Relaxed surfaces of YCoRu (Imma)

Miller indices refer to the conventional cell with roughly a = 5.4 Å, b = 5.2 Å, c = 7.2 Å. A slab's termination, or an adsorbate's site, needn't be the most stable one. Unless it was free, the lattice is the bulk crystal's, which may come from another functional.

A (011) slab (12 Co, 12 Ru and 12 Y atoms, net moment 0.8 μB), relaxed in r2SCAN:
36
Lattice="5.1846 0 0 -0.105 9.0397 0 0 0 28.1776" pbc="T T F"
Co -0.105 9.028 7.879
Y 2.57 1.586 8.174
Y 5.079 5.925 8.23
Ru 5.04 1.496 9.769
Co 1.127 3.712 9.8
Ru 3.702 3.746 9.827
Ru 2.415 5.936 9.83
Ru 1.099 8.177 9.765
Co 3.652 8.194 9.755
Y 2.372 1.392 11.361
Y 4.917 5.915 11.404
Co 4.944 2.888 11.942
Co 2.296 7.427 11.95
Y 2.336 4.403 12.507
Y 4.874 8.928 12.488
Ru 0.978 2.086 14.075
Co 3.567 2.084 14.077
Ru 4.838 4.348 14.089
Co 0.924 6.611 14.1
Ru 3.512 6.609 14.102
Ru 2.193 8.867 14.089
Y 2.155 4.292 15.671
Y 4.696 8.807 15.689
Co 2.194 1.268 16.228
Co 4.731 5.807 16.235
Y 4.758 2.78 16.773
Y 2.119 7.303 16.816
Ru 2.075 2.759 18.348
Co 0.839 0.501 18.423
Ru 3.391 0.518 18.413
Ru 0.788 4.949 18.351
Co 3.364 4.984 18.377
Ru 4.636 7.2 18.409
Y 4.597 2.77 19.947
Y 1.92 7.109 20.004
Co 4.491 8.707 20.298

A (011) slab (6 Co, 6 Ru and 6 Y atoms, net moment 0.2 μB), relaxed in r2SCAN with the first 8 atoms held:
18
Lattice="5.2368 0 0 2.6184 4.4748 0 0 0 27.6233" pbc="T T F"
Y 5.237 2.76 11.388
Co 2.618 1.264 11.943
Y 2.618 4.243 12.497
Ru 1.309 1.896 14.089
Ru 3.928 1.896 14.089
Co 5.237 4.134 14.089
Y 2.618 4.025 15.681
Co 5.237 2.528 16.235
Co 5.237 0.008 7.893
Y 5.237 2.987 8.16
Ru 1.328 0.633 9.803
Ru 3.909 0.633 9.803
Co 2.618 2.842 9.786
Y 2.618 1.031 16.787
Co 5.237 0.963 18.403
Ru 3.906 3.184 18.381
Ru 6.568 3.184 18.381
Y 2.618 0.841 19.923
